Crystal record: Ag6TaNbS8 (P-4m2)

The starting structure is a guess, made by putting other elements into another crystal's structure, and relaxing or resizing it with learned potentials.

Method
We optimised the atoms and lattice with plane-wave r2SCAN in our DFT code, keeping the symmetry. We then ran the hybrid HSE06 (VASP) on the result. For comparison we relaxed it with PBEsol (our DFT code) and the machine-learned potential PET-MAD-S 1.6.

Computing times, on virtual CPUs of a shared AMD EPYC server
Method | k-points | One run
r2SCAN (our DFT code) | 3×3×4 | 68 s on 1 CPU
PBEsol (our DFT code) | 3×3×4 | 36 s on 1 CPU
r2SCAN+D3(BJ) (our DFT code) | 3×3×4 | 56 s on 1 CPU
r2SCAN-L (VASP) | 3×3×4 | not given
HSE06 (VASP) | 2×2×2 | not given
DD-r2SCANH (VASP) | 2×2×2 | not given
PET-MAD-S 1.6 | n/a | under 1 s on 1 CPU
One run is the wall time to compute the 16-atom cell from scratch, at fixed geometry with those k-points, plus any analysis of its bands, orbitals and charges, which differs between methods. One run of DD-r2SCANH (VASP) leaves out the run for its permittivity.

The formation energy's elemental references include the S8 molecule.

Properties
Property | r2SCAN | HSE06 | PBEsol | PET-MAD-S 1.6
Band gap (eV) | 1.91 | 2.65 | 1.66 | n/a
Formation energy (eV/atom) | −0.590 | n/a | −0.488 | −0.591
Volume per atom (Å³) | 27.93 | n/a | 26.28 | 28.27
Mean static permittivity | 4.9 | n/a | 5.5 | n/a
Bulk modulus (GPa) | n/a | n/a | 29 | 22
Harmonic-mean electron mass (m_e) | 1.457 | n/a | n/a | n/a

In r2SCAN the gap is indirect; the valence edge is mainly S p and Ag d. Local-orbital BLYP in the program SIESTA disagrees on the volume per atom, giving 31.91 Å³.

Stability
At 0 K, r2SCAN finds no imaginary vibration at the zone centre.

Structure
The crystal is tetragonal (P-4m2). Its primitive cell in POSCAR format:
Ag6TaNbS8
1.0
8.5822 0 0
0 8.5822 0
0 0 6.0678
S Nb Ag Ta
8 1 6 1
Direct
0 0.2223 0.2772
0.2223 0 0.7228
0 0.7777 0.2772
0.7777 0 0.7228
0.5 0.2784 0.279
0.2784 0.5 0.721
0.5 0.7216 0.279
0.7216 0.5 0.721
0 0 0.5
0 0 0
0.5 0.5 0
0.7512 0.2488 0.5
0.2488 0.2488 0.5
0.2488 0.7512 0.5
0.7512 0.7512 0.5
0.5 0.5 0.5